Relaxed crystal structures

Cr2Se2ICl (Pmm2), relaxed in r2SCAN+rVV10:
{"group": "Pmm2", "cell": {"a": 3.648, "b": 5.02, "c": 7.973}, "sites": [["Cr", "1a", 0, 0, 0], ["Cr", "1d", 0.5, 0.5, 0.2675], ["Se", "1b", 0, 0.5, 0.0507], ["Se", "1c", 0.5, 0, 0.2179], ["I", "1b", 0, 0.5, 0.5151], ["Cl", "1c", 0.5, 0, 0.8035]]}

LiCrSe2 (I41/amd), relaxed in r2SCAN+rVV10:
{"group": "I4_1/amd", "origin": 1, "cell": {"a": 5.167, "c": 10.911}, "sites": [["Cr", "4a", 0, 0, 0], ["Li", "4b", 0, 0, 0.5], ["Se", "8e", 0, 0, 0.2297]]}
